Relaxed structures: amorphous SiO2/HfO2 with an oxide layer of 75% V and 25% Ag

Each slab has the added oxide between SiO2 below and HfO2 above. Learned potentials melted, quenched and relaxed it. DFT then relaxed only its middle, for up to 12 steps.

A slab (Ag2Hf24O112Si24V6), relaxed in r2SCAN:
168
Lattice="10.5 0 0 0 10.5 0 0 0 30" pbc="T T F"
O 2.104 0.169 5.54
O 1.002 2.716 5.477
O 2.278 7.878 5.499
O 9.487 4.816 5.595
O 1.642 5.239 5.606
O 3.65 2.209 5.743
O 10.461 9.365 5.802
Si 0.465 4.179 6.02
Si 2.14 1.703 6.092
Si 1.547 9.244 6.081
O 7.857 9.764 6.148
O 6.905 5.936 6.243
O 4.192 6.049 6.185
Si 2.596 6.413 6.204
O 9.032 7.354 6.185
O 5.622 3.816 6.342
O 6.033 1.217 6.514
Si 8.516 5.862 6.456
Si 9.152 8.893 6.614
Si 4.952 2.414 6.69
Si 5.515 5.344 6.857
Si 6.982 0.121 7.216
O 0.287 3.91 7.61
O 2.01 1.713 7.728
O 1.738 9.137 7.685
O 2.138 6.531 7.759
O 8.753 5.523 8.02
O 6.092 9.52 8.046
O 8.085 0.843 8.2
O 4.447 2.524 8.241
O 9.304 9.105 8.249
O 5.449 5.414 8.493
O 3.814 0.083 8.608
Si 2.284 7.912 8.582
Si 9.769 4.477 8.71
Si 3.244 1.565 8.771
O 3.886 8.082 8.83
Si 4.805 9.402 9.017
Si 8.869 10.31 9.223
O 8.926 3.411 9.569
O 0.165 5.312 9.773
O 1.47 7.877 9.95
O 10.16 0.351 10.038
Si 5.549 5.238 10.14
O 2.727 2.05 10.181
O 7.868 9.719 10.344
O 7.122 5.107 10.499
O 5.277 9.52 10.559
Si 8.187 3.975 10.918
O 4.882 6.534 10.884
O 4.91 3.972 11.002
Si 0.257 5.062 11.363
Si 6.652 9.682 11.393
Si 0.007 0.15 11.629
Si 2.058 2.415 11.588
O 7.584 2.669 11.586
O 1.206 3.772 11.585
Si 1.367 7.846 11.554
O 9.282 4.654 11.905
O 1.209 1.14 12.032
O 0.695 6.455 12.047
O 0.501 9.143 11.988
O 2.883 7.847 12.151
O 6.585 0.514 12.306
Si 4 6.678 12.261
O 9.197 0.593 12.445
Si 4.276 3.908 12.534
O 6.892 8.476 12.455
Si 7.847 1.469 12.62
O 3.293 2.609 12.624
O 3.333 5.242 12.574
O 4.975 6.906 13.54
O 5.211 3.881 13.848
V 5.954 8.296 13.949
O 4.906 9.502 14.047
O 7.928 2.125 14.071
Ag 3.254 0.609 14.354
O 1.086 0.567 14.771
O 9.8 8.95 14.843
O 5.071 1.542 15.206
O 6.919 8.167 15.376
V 5.303 3.096 15.527
V 0.62 9.733 15.58
O 2.044 8.62 15.744
V 8.128 2.015 15.815
O 7.942 0.391 16.246
O 9.554 2.703 16.244
O 6.898 3.188 16.323
Ag 9.417 4.895 16.342
Hf 8.475 8.808 16.447
O 4.306 3.491 16.821
V 3.378 8.591 16.888
O 4.366 9.944 16.89
O 9.232 7.002 17.01
O 4.249 7.147 16.979
O 10.314 10.082 17.079
O 2.801 8.793 18.491
O 8.151 9.065 18.451
O 3.17 1.565 18.711
O 0.784 5.389 18.68
O 5.688 1.516 18.792
O 3.388 5.036 18.825
O 5.932 5.073 18.767
O 8.448 1.754 18.891
O 8.845 4.574 18.928
Hf 9.875 6.721 18.912
O 0.296 1.738 19.022
Hf 4.381 3.264 18.957
Hf 4.606 6.629 19.006
O 5.494 8.556 18.99
Hf 4.413 10.404 19.018
O 0.218 8.552 19.057
Hf 9.697 10.409 19.13
V 9.477 3.1 19.589
O 8.223 6.842 20.129
Hf 7.062 8.607 20.243
Hf 6.981 1.506 20.343
Hf 1.876 1.576 20.303
Hf 7.141 5.061 20.329
Hf 1.925 5.168 20.268
O 3.06 6.958 20.376
Hf 1.768 8.567 20.369
O 2.939 3.305 20.514
O 2.99 10.283 20.514
O 8.241 10.318 20.591
O 5.739 3.318 20.695
O 0.356 3.443 20.746
O 5.802 6.714 20.775
O 0.513 6.782 20.836
O 0.474 10.359 20.778
O 5.703 10.355 20.756
O 8.297 3.192 20.875
O 1.618 1.574 22.448
O 6.865 1.57 22.436
O 6.868 5.077 22.439
O 1.618 8.567 22.448
O 6.866 8.569 22.443
O 1.621 5.072 22.455
O 4.338 1.563 22.636
O 9.594 1.573 22.638
O 4.343 5.066 22.645
O 9.595 5.069 22.642
O 4.342 8.563 22.642
O 9.593 8.571 22.636
Hf 0.211 3.321 22.936
Hf 5.455 3.315 22.92
Hf 0.212 6.82 22.933
Hf 5.46 6.816 22.93
Hf 0.209 10.32 22.927
Hf 5.456 10.315 22.925
Hf 2.874 1.562 24.033
Hf 8.121 1.57 24.022
Hf 2.877 5.063 24.038
Hf 8.121 5.069 24.025
Hf 2.874 8.562 24.033
Hf 8.124 8.57 24.025
O 1.582 3.314 24.411
O 6.83 3.322 24.387
O 1.582 6.822 24.41
O 6.831 6.821 24.404
O 1.582 10.319 24.399
O 6.83 10.326 24.394
O 4.026 3.309 24.455
O 9.27 3.318 24.457
O 4.026 6.811 24.46
O 9.271 6.822 24.451
O 4.025 10.312 24.458
O 9.271 10.32 24.451

A slab (Ag2Hf24O112Si24V6), relaxed in r2SCAN:
168
Lattice="10.5 0 0 0 10.5 0 0 0 30" pbc="T T F"
O 3.56 4.599 5.368
O 1.228 3.155 5.571
O 6.222 5.467 5.622
O 5.62 2.829 5.694
O 1.014 5.761 5.721
O 0.452 0.403 5.966
Si 5.069 4.354 6.015
Si 2.032 4.522 6.02
O 8.871 6.285 6.036
O 6.392 0.08 6.079
O 6.923 8.059 6.144
O 0.21 8.219 6.226
Si 7.275 6.494 6.377
Si 0.953 1.858 6.532
Si 10.4 6.647 6.522
Si 6.131 1.59 6.646
Si 10.399 9.663 6.898
Si 7.186 9.444 6.958
O 2.431 1.623 7.141
O 8.786 9.761 7.069
O 7.603 1.926 7.206
O 10.278 2.245 7.586
O 4.848 4.446 7.621
O 2.263 4.556 7.632
O 5.017 1.381 7.8
O 8.531 4.134 7.961
O 7.056 6.276 7.969
Si 8.781 2.547 8.093
O 0.083 6.417 8.132
Si 3.51 1.493 8.334
O 0.661 9.747 8.344
O 6.623 9.384 8.493
Si 3.548 4.322 8.591
Si 7.683 5.137 8.9
O 3.064 0.186 9.143
O 3.448 2.837 9.238
O 8.599 2.058 9.618
Si 1.68 9.975 9.581
O 3.63 5.423 9.744
Si 10.345 5.981 9.659
O 6.571 4.409 9.79
O 8.762 5.796 9.888
O 0.578 4.597 10.142
Si 6.445 9.32 10.121
O 2.304 8.633 10.245
O 0.891 0.437 10.625
O 4.905 9.104 10.582
O 6.96 0.257 10.713
O 0.248 7.116 10.728
O 7.248 8.042 10.746
Si 7.906 1.543 10.995
Si 3.57 8.517 11.275
Si 6.527 4.287 11.414
Si 3.744 5.398 11.364
O 7.117 2.793 11.71
Si 0.952 4.281 11.71
O 3.788 6.975 11.758
O 9.139 1.071 11.941
Si 0.253 1.154 11.926
O 4.994 4.502 11.851
O 0.66 2.724 12.04
O 2.499 4.601 11.981
O 7.309 5.552 12.048
Si 7.485 7.173 12.116
Si 10.475 6.989 12.339
O 3.125 9.434 12.565
O 0.171 5.379 12.65
O 8.976 7.449 12.659
O 0.988 8.049 12.999
O 0.804 0.27 13.199
O 6.444 7.755 13.209
Si 1.734 9.411 13.4
V 5.85 7.428 14.846
O 5.385 5.927 14.986
O 1.919 9.521 15.013
O 0.103 6.615 15.145
O 4.513 8.546 15.12
O 9.733 3.888 15.213
O 2.111 4.59 15.559
V 0.414 5.113 15.595
O 9.329 9.587 15.646
O 1.76 1.817 15.891
Hf 0.416 0.32 16.012
O 7.133 7.732 16
V 3.246 8.957 16.284
O 4.189 2.955 16.55
V 2.579 3.174 16.593
O 9.511 1.686 16.662
V 8.133 9.014 16.737
V 9.296 3.353 16.977
O 2.9 7.623 17.047
Ag 6.091 1.985 17.136
O 7.744 3.869 17.123
O 0.018 4.827 17.29
O 3.979 10.069 17.341
O 7.193 10.291 17.291
O 1.033 9.912 17.542
O 2.051 3.438 18.215
O 8.727 8.547 18.238
Ag 4.278 4.934 18.687
O 9.47 3.24 18.902
O 6.427 6.152 19.072
O 6.053 3.497 19.177
O 2.228 5.944 19.187
O 2.506 0.937 19.302
O 5.993 0.882 19.285
Hf 0.679 4.707 19.345
O 9.452 5.83 19.335
O 9.511 0.421 19.395
Hf 7.68 4.602 19.414
Hf 4.248 10.245 19.385
Hf 7.586 9.99 19.515
Hf 0.959 10.057 19.55
O 5.697 8.868 19.671
O 2.823 8.915 19.924
O 0.468 8.344 20.454
Hf 9.483 1.977 20.733
O 0.778 3.22 20.738
Hf 2.372 7.135 20.732
Hf 6.1 7.171 20.685
Hf 5.929 2.279 20.782
Hf 9.427 7.138 20.83
O 7.897 8.437 20.791
Hf 2.55 2.182 20.879
O 7.845 3.221 20.949
O 4.138 3.276 20.929
O 7.721 0.699 21.216
O 4.241 6.438 21.185
O 0.752 0.707 21.278
O 4.243 0.704 21.252
O 0.704 5.898 21.271
O 7.702 5.865 21.271
O 2.474 1.869 22.912
O 5.977 1.872 22.909
O 9.468 1.875 22.913
O 2.49 7.118 22.905
O 5.984 7.121 22.905
O 9.476 7.123 22.912
O 2.483 4.591 23.105
O 5.983 4.593 23.108
O 9.482 4.597 23.115
O 2.479 9.843 23.101
O 5.983 9.846 23.1
O 9.481 9.845 23.104
Hf 0.73 0.459 23.395
Hf 4.231 0.46 23.39
Hf 7.731 0.464 23.392
Hf 0.735 5.706 23.395
Hf 4.234 5.709 23.392
Hf 7.731 5.712 23.397
Hf 2.48 3.123 24.497
Hf 5.979 3.123 24.497
Hf 9.478 3.124 24.502
Hf 2.485 8.371 24.49
Hf 5.984 8.374 24.49
Hf 9.482 8.375 24.495
O 0.724 1.827 24.868
O 4.23 1.829 24.864
O 7.724 1.831 24.87
O 0.734 4.269 24.927
O 4.229 4.272 24.923
O 7.729 4.274 24.927
O 0.74 7.077 24.862
O 4.238 7.08 24.863
O 7.728 7.082 24.869
O 0.732 9.518 24.921
O 4.232 9.522 24.915
O 7.734 9.524 24.918

A slab (Ag2Hf24O112Si24V6), relaxed in r2SCAN:
168
Lattice="10.5 0 0 0 10.5 0 0 0 30" pbc="T T F"
O 8.038 7.598 5.428
O 1.297 8.131 5.513
O 9.515 9.741 5.45
O 1.614 5.299 5.63
O 1.598 0.231 5.677
O 8.597 4.931 5.813
O 2.584 2.646 5.927
O 6.602 9.758 5.906
Si 0.568 9.525 6.011
Si 8.099 9.102 6.057
O 4.185 0.449 6.388
O 0.085 3.268 6.425
Si 1.607 3.85 6.435
Si 8.619 6.443 6.391
Si 1.216 6.733 6.354
Si 2.69 1.112 6.51
O 10.165 6.702 6.793
Si 9.147 3.828 6.889
Si 5.559 10.349 7.046
O 7.977 2.748 7.055
O 0.426 9.484 7.637
O 2.138 6.81 7.689
O 8.351 9.051 7.669
O 6.371 1.012 7.793
O 7.773 6.522 7.764
O 2.039 4.202 7.953
O 2.243 1.185 8.079
O 9.152 0.88 8.255
Si 7.746 1.691 8.25
O 5.19 9.317 8.278
O 9.245 4.48 8.397
Si 9.56 9.828 8.425
Si 2.451 5.575 8.701
Si 8.066 5.465 8.945
O 4.051 5.562 8.947
O 6.657 4.666 9.024
Si 2.59 1.116 9.646
O 4.123 0.655 9.82
O 7.52 2.05 9.818
Si 5.298 5.031 9.814
Si 4.975 9.776 9.835
O 1.529 5.678 10.023
O 9.695 9.451 9.968
O 8.53 6.167 10.3
O 2.336 2.513 10.423
O 1.739 10.494 10.468
O 4.899 3.714 10.637
O 4.234 8.562 10.628
O 6.329 10.26 10.598
O 5.694 6.208 10.851
Si 7.114 1.113 11.093
Si 9.355 9.659 11.534
Si 1.368 5.73 11.635
O 8.455 0.484 11.787
Si 8.823 6.689 11.804
Si 2.325 2.769 12.043
O 2.521 6.828 12.037
Si 3.622 8.025 12.045
O 8.677 8.283 11.973
O 6.333 2.1 12.114
O 10.363 6.193 12.101
Si 1.673 10.387 12.095
Si 5.205 3.274 12.18
O 1.645 4.237 12.254
Si 5.949 6.15 12.448
O 0.203 9.796 12.448
O 2.846 9.364 12.625
O 1.635 1.415 12.685
O 3.797 2.705 12.696
O 7.554 6.226 12.736
O 4.918 7.4 12.93
O 5.542 4.666 12.965
O 6.49 10.484 14.326
Ag 10.023 0.416 14.799
O 5.617 2.484 14.856
Ag 4.934 8.949 14.993
O 8.357 2.045 15.227
V 6.656 1.185 15.402
O 8.992 8.904 15.436
O 2.768 9.879 15.45
O 2.929 2.676 15.685
O 2.533 5.764 15.786
V 4.406 2.703 16.266
V 8.857 3.154 16.572
O 5.225 1.042 16.696
O 10.289 4.075 16.654
O 6.692 8.014 16.729
V 8.014 9.114 16.718
O 7.528 0.274 16.829
O 4.947 4.23 16.767
O 4.065 7.748 16.783
O 0.72 0.389 16.853
O 7.66 4.141 16.852
V 2.059 9.753 16.878
O 1.418 8.03 17.037
V 2.719 6.664 17.053
O 3.288 10.152 18.13
O 9.162 2.389 18.223
O 8.95 8.997 18.254
O 3.964 2.537 18.399
O 3.929 5.91 18.402
Hf 5.399 7.604 18.395
O 1.446 5.995 18.491
O 6.516 5.953 18.649
O 9.384 6.049 18.595
O 6.47 2.486 18.706
O 1.238 2.594 18.675
Hf 0.069 4.333 18.732
Hf 5.239 0.825 18.792
Hf 0.138 0.9 18.82
Hf 5.316 4.238 18.799
O 6.125 9.487 18.814
Hf 0.037 7.691 18.952
O 0.951 9.542 19.016
O 3.825 7.936 19.847
O 9.055 0.64 20.049
Hf 7.913 2.447 20.087
Hf 2.717 2.561 20.083
Hf 2.762 6.013 20.135
Hf 7.962 5.987 20.105
Hf 7.787 9.42 20.109
Hf 2.665 9.583 20.114
O 9.144 4.119 20.165
O 3.875 0.769 20.327
O 3.921 4.271 20.327
O 9.137 7.799 20.426
O 1.372 4.367 20.502
O 6.612 7.684 20.524
O 6.599 0.753 20.563
O 1.342 0.902 20.556
O 6.647 4.25 20.551
O 1.372 7.624 20.565
O 2.514 2.509 22.217
O 7.766 2.508 22.221
O 2.517 6.009 22.214
O 7.769 6.007 22.219
O 2.517 9.509 22.215
O 7.767 9.508 22.219
O 5.237 2.506 22.411
O 10.487 2.509 22.412
O 5.241 6.007 22.41
O 10.488 6.009 22.411
O 5.239 9.509 22.412
O 10.488 9.508 22.407
Hf 1.103 0.76 22.698
Hf 6.354 0.759 22.704
Hf 1.102 4.26 22.698
Hf 6.354 4.257 22.702
Hf 1.104 7.759 22.696
Hf 6.355 7.758 22.701
Hf 3.766 2.506 23.802
Hf 9.017 2.508 23.805
Hf 3.767 6.007 23.798
Hf 9.018 6.008 23.804
Hf 3.767 9.507 23.801
Hf 9.02 9.507 23.802
O 2.471 0.76 24.173
O 4.914 0.757 24.228
O 7.723 0.76 24.178
O 10.165 0.757 24.225
O 2.47 4.263 24.172
O 4.912 4.256 24.224
O 7.721 4.26 24.177
O 10.164 4.259 24.226
O 2.472 7.761 24.171
O 4.914 7.757 24.224
O 7.723 7.761 24.176
O 10.165 7.758 24.224

A slab (Ag2Hf24O112Si24V6), relaxed in r2SCAN:
168
Lattice="10.5 0 0 0 10.5 0 0 0 30" pbc="T T F"
O 6.117 7.909 5.441
O 3.55 8.438 5.38
O 8.722 7.001 5.612
O 0.806 8.001 5.574
O 2.307 5.9 5.821
O 5.354 0.035 6.039
Si 2.321 7.546 6.002
O 6.654 5.325 6.082
Si 4.986 8.916 6.066
Si 7.18 6.887 6.172
O 6.625 2.439 6.444
Si 10.06 7.42 6.478
O 7.717 10.283 6.908
Si 6.469 0.862 6.964
O 0.992 3.598 7.015
Si 6.401 3.985 7.025
Si 1.484 5.181 7.069
O 0.138 6.085 7.239
O 9.618 8.591 7.53
O 4.889 4.062 7.594
O 2.421 7.739 7.617
O 7.299 7.582 7.658
O 4.834 8.659 7.673
Si 8.091 9.01 7.895
O 7.447 4.266 8.224
Si 1.266 2.675 8.35
O 2.571 5.163 8.295
O 0.709 1.144 8.462
O 2.889 2.609 8.541
Si 3.432 8.661 8.467
O 2.777 10.134 8.46
O 6.251 1.048 8.589
Si 3.678 4.028 8.661
Si 1.605 0.171 9.406
O 7.797 9.432 9.396
O 0.566 3.473 9.622
Si 7.434 4.864 9.687
O 6.101 5.663 9.766
Si 6.955 0.224 9.861
O 8.762 5.76 9.963
O 3.152 8.21 9.975
O 0.621 9.529 9.972
O 4.087 4.497 10.183
O 8.094 1.213 10.414
O 2.269 0.96 10.67
O 7.397 3.7 10.809
O 5.374 7.535 10.752
Si 4.909 5.848 10.902
O 6.042 10.13 11.091
Si 0.412 3.668 11.21
Si 8.12 2.432 11.444
Si 9.355 6.241 11.374
O 9.717 7.799 11.352
Si 0.299 8.984 11.45
Si 3.105 7.928 11.564
O 0.164 5.25 11.65
O 9.649 2.82 11.791
O 3.434 6.345 11.763
Si 5.613 8.704 11.811
Si 2.57 1.767 12.032
O 1.738 3.178 12.001
O 1.614 8.282 12.111
O 4.152 2.145 12.243
O 10.304 10.262 12.336
O 5.707 5.505 12.375
O 4.099 8.932 12.399
O 8.32 6.013 12.591
O 7.199 1.938 12.699
O 6.589 8.025 12.952
Si 6.841 6.408 13.163
O 2.038 0.859 13.256
V 5.543 1.914 13.314
Si 0.543 0.366 13.666
Ag 1.128 5.629 13.742
Ag 3.897 5.3 14.005
O 5.228 0.519 14.094
O 10.335 1.646 14.373
O 5.66 3.165 14.474
O 0.518 9.58 14.644
O 6.814 5.904 14.7
O 1.851 6.997 15.379
O 3.069 9.547 15.517
O 0.657 4.138 15.656
Hf 6.893 4.184 15.692
V 1.652 8.7 15.656
V 10.292 2.706 15.813
O 3.508 1.802 15.999
O 8.614 3.221 15.963
O 3.317 4.74 16.012
O 6.733 0.606 16.08
Hf 4.683 0.248 16.2
O 4.981 8.797 16.959
O 9.106 0.196 17.053
O 0.408 1.88 17.13
Hf 1.791 5.579 17.063
O 10.242 6.422 17.056
O 5.783 4.048 17.195
O 1.006 8.86 17.192
Hf 3.91 3.231 17.274
V 7.6 0.714 17.544
O 5.152 1.308 17.888
O 3.468 6.556 18.033
O 2.1 3.873 18.116
V 4.886 7.646 18.171
Hf 0.305 0.027 18.309
O 6.451 6.918 18.295
O 7.654 2.216 18.599
V 10.142 7.016 18.632
O 2.218 0.127 18.7
O 7.161 10.06 18.74
O 1.203 6.411 19.068
O 9.792 8.769 19.163
O 4.058 3.063 19.427
O 8.919 6.16 19.358
O 4.406 8.502 19.552
Hf 5.679 1.921 19.687
O 9.747 0.73 19.887
O 0.034 3.292 19.895
Hf 2.023 3.026 20.059
Hf 6.921 6.24 20.166
O 4.978 5.987 20.257
Hf 3.077 6.468 20.338
Hf 8.776 2.733 20.381
Hf 8.342 9.801 20.4
Hf 3.14 10.024 20.411
O 4.818 0.506 20.555
O 7.379 4.285 20.711
O 7.398 1.149 20.927
O 2.202 4.756 20.937
O 7.339 8.093 20.893
O 2.223 8.199 20.916
O 2.04 1.192 20.966
O 3.354 2.866 22.562
O 8.603 2.864 22.56
O 3.355 6.355 22.561
O 8.604 6.361 22.56
O 3.357 9.856 22.556
O 8.61 9.858 22.56
O 6.08 9.857 22.749
O 0.824 2.859 22.751
O 6.075 2.86 22.754
O 0.826 6.358 22.751
O 6.076 6.358 22.757
O 0.83 9.859 22.759
Hf 1.941 1.11 23.041
Hf 7.193 1.111 23.037
Hf 1.945 4.61 23.043
Hf 7.194 4.609 23.043
Hf 1.944 8.107 23.038
Hf 7.196 8.108 23.042
Hf 4.606 2.859 24.147
Hf 9.855 2.859 24.145
Hf 4.607 6.357 24.148
Hf 9.858 6.358 24.146
Hf 4.609 9.856 24.14
Hf 9.857 9.858 24.148
O 3.31 1.111 24.512
O 8.558 1.113 24.513
O 3.311 4.616 24.521
O 8.562 4.616 24.518
O 3.314 8.109 24.511
O 8.564 8.111 24.517
O 0.5 1.11 24.57
O 5.751 1.106 24.562
O 0.505 4.606 24.569
O 5.755 4.605 24.572
O 0.506 8.106 24.568
O 5.756 8.11 24.569

A slab (Ag2Hf24O112Si24V6), relaxed in r2SCAN:
168
Lattice="10.5 0 0 0 10.5 0 0 0 30" pbc="T T F"
O 10.174 3.996 5.439
O 0.719 6.55 5.506
O 10.313 9.225 5.599
O 7.575 3.194 5.74
O 9.475 1.37 5.83
O 2.319 4.42 5.817
O 6.128 1.006 5.916
Si 9.132 2.937 6.147
O 4.923 3.544 6.091
Si 0.816 5 6.071
Si 0.765 8.012 6.21
O 2.261 8.677 6.27
Si 6.217 2.586 6.417
O 4.152 6.164 6.359
Si 10.264 0.127 6.483
O 5.412 8.695 6.493
Si 3.755 4.588 6.59
O 3.888 0.28 6.67
O 1.303 0.606 6.699
Si 5.433 10.312 6.811
Si 2.505 10.096 7.072
Si 4.936 7.294 7.236
O 0.504 5.069 7.669
O 6.242 6.45 7.683
O 9.269 3.171 7.751
O 0.287 7.834 7.754
O 9.679 10.195 7.946
O 6.409 2.52 8.043
O 8.171 8.088 8.104
O 3.454 4.271 8.153
O 6.099 10.469 8.293
Si 9.75 4.507 8.536
O 4.032 7.667 8.54
Si 9.619 8.668 8.504
O 8.523 5.543 8.662
Si 7.463 6.754 8.675
O 2.544 9.824 8.664
Si 6.594 1.3 9.104
Si 3.269 8.718 9.552
O 8.128 1.464 9.662
Si 3.296 4.11 9.733
O 2.26 2.881 9.985
O 10.31 4.112 9.989
O 6.798 7.011 10.099
O 9.717 8.474 10.098
O 2.559 5.421 10.364
O 4.247 9.626 10.409
O 4.765 4.042 10.544
O 2.087 8.219 10.545
O 5.896 1.035 10.561
O 0.007 1.657 10.817
Si 0.811 3.081 10.765
Si 8.939 1.308 11.068
O 4.287 7.079 11.31
Si 5.914 7.276 11.402
Si 5.362 10.218 11.37
Si 9.392 8.843 11.648
O 8.717 10.309 11.636
Si 3.053 6.089 11.739
O 6.191 8.842 11.757
Si 5.236 4.513 12.061
Si 1.775 8.401 12.137
O 1.189 3.653 12.204
O 6.165 5.861 12.228
O 8.415 2.276 12.281
O 0.317 8.968 12.406
O 8.573 7.729 12.472
O 1.97 6.848 12.643
O 3.719 4.869 12.694
O 4.871 0.367 12.75
O 5.943 3.388 12.949
O 2.808 9.313 12.929
O 8.286 4.83 13.387
V 7.66 3.292 13.509
Si 3.564 0.043 13.643
O 2.639 1.356 13.677
Hf 2.34 3.255 13.805
Hf 8.289 6.764 14.198
O 6.358 7.685 14.419
O 10.177 6.21 14.735
O 0.677 3.571 14.876
O 7.723 2.894 15.103
O 4.048 10.069 15.092
O 3.301 3.83 15.364
V 0.314 4.995 15.735
O 8.673 8.211 15.743
O 7.301 5.817 15.838
O 4.628 6.14 15.817
V 5.94 7.108 15.939
O 1.617 5.697 16.702
O 2.234 0.073 16.833
O 9.651 4.585 16.857
O 5.034 8.502 16.864
V 3.969 10.033 16.866
O 5.607 3.778 17.054
Hf 3.85 4.542 17.096
O 10.267 0.924 17.169
Hf 7.523 4.082 17.177
O 4.824 0.814 17.329
O 0.281 8.524 17.344
V 8.602 8.088 17.423
O 6.948 7.521 17.648
Ag 7.012 0.785 17.743
V 0.746 10.241 17.658
Ag 0.807 2.865 18.146
O 8.321 2.554 18.248
Hf 0.745 6.723 18.314
O 3.163 3.121 18.402
O 8.564 9.492 18.362
O 9.262 6.72 18.484
O 4.001 6.178 18.61
O 3.566 9.283 18.609
O 7.268 4.978 18.898
Hf 5.213 8.013 18.99
O 1.31 5.165 19.418
O 1.068 10.449 19.358
O 6.131 9.755 19.456
O 1.586 7.685 19.814
O 6.025 2.448 19.944
Hf 4.108 2.51 20.027
Hf 7.95 2.588 20.208
Hf 2.877 5.985 20.312
Hf 8.134 6.096 20.284
O 6.654 7.44 20.32
Hf 2.557 9.489 20.32
Hf 7.821 9.392 20.382
O 8.664 0.754 20.729
O 3.636 0.705 20.771
O 8.942 4.257 20.84
O 3.919 7.833 20.78
O 9.128 7.843 20.841
O 3.888 4.309 20.86
O 2.565 2.525 22.463
O 7.816 2.527 22.467
O 2.556 6.01 22.465
O 7.806 6.011 22.467
O 2.563 9.514 22.464
O 7.815 9.514 22.465
O 5.09 2.52 22.66
O 10.339 2.516 22.657
O 5.082 6.019 22.666
O 10.333 6.013 22.662
O 5.085 9.515 22.661
O 10.339 9.511 22.654
Hf 3.975 0.769 22.949
Hf 9.226 0.763 22.947
Hf 9.221 7.762 22.95
Hf 3.969 4.267 22.952
Hf 9.216 4.263 22.953
Hf 3.969 7.766 22.953
Hf 1.307 2.516 24.045
Hf 6.558 2.519 24.05
Hf 1.302 6.011 24.049
Hf 1.306 9.511 24.045
Hf 6.556 9.516 24.047
Hf 6.553 6.016 24.053
O 2.597 0.768 24.414
O 7.849 0.768 24.414
O 2.593 4.265 24.423
O 7.843 4.267 24.428
O 2.594 7.764 24.42
O 7.846 7.764 24.418
O 0.158 0.761 24.472
O 5.409 0.767 24.475
O 0.151 4.263 24.479
O 5.402 4.267 24.481
O 0.154 7.764 24.477
O 5.404 7.771 24.483
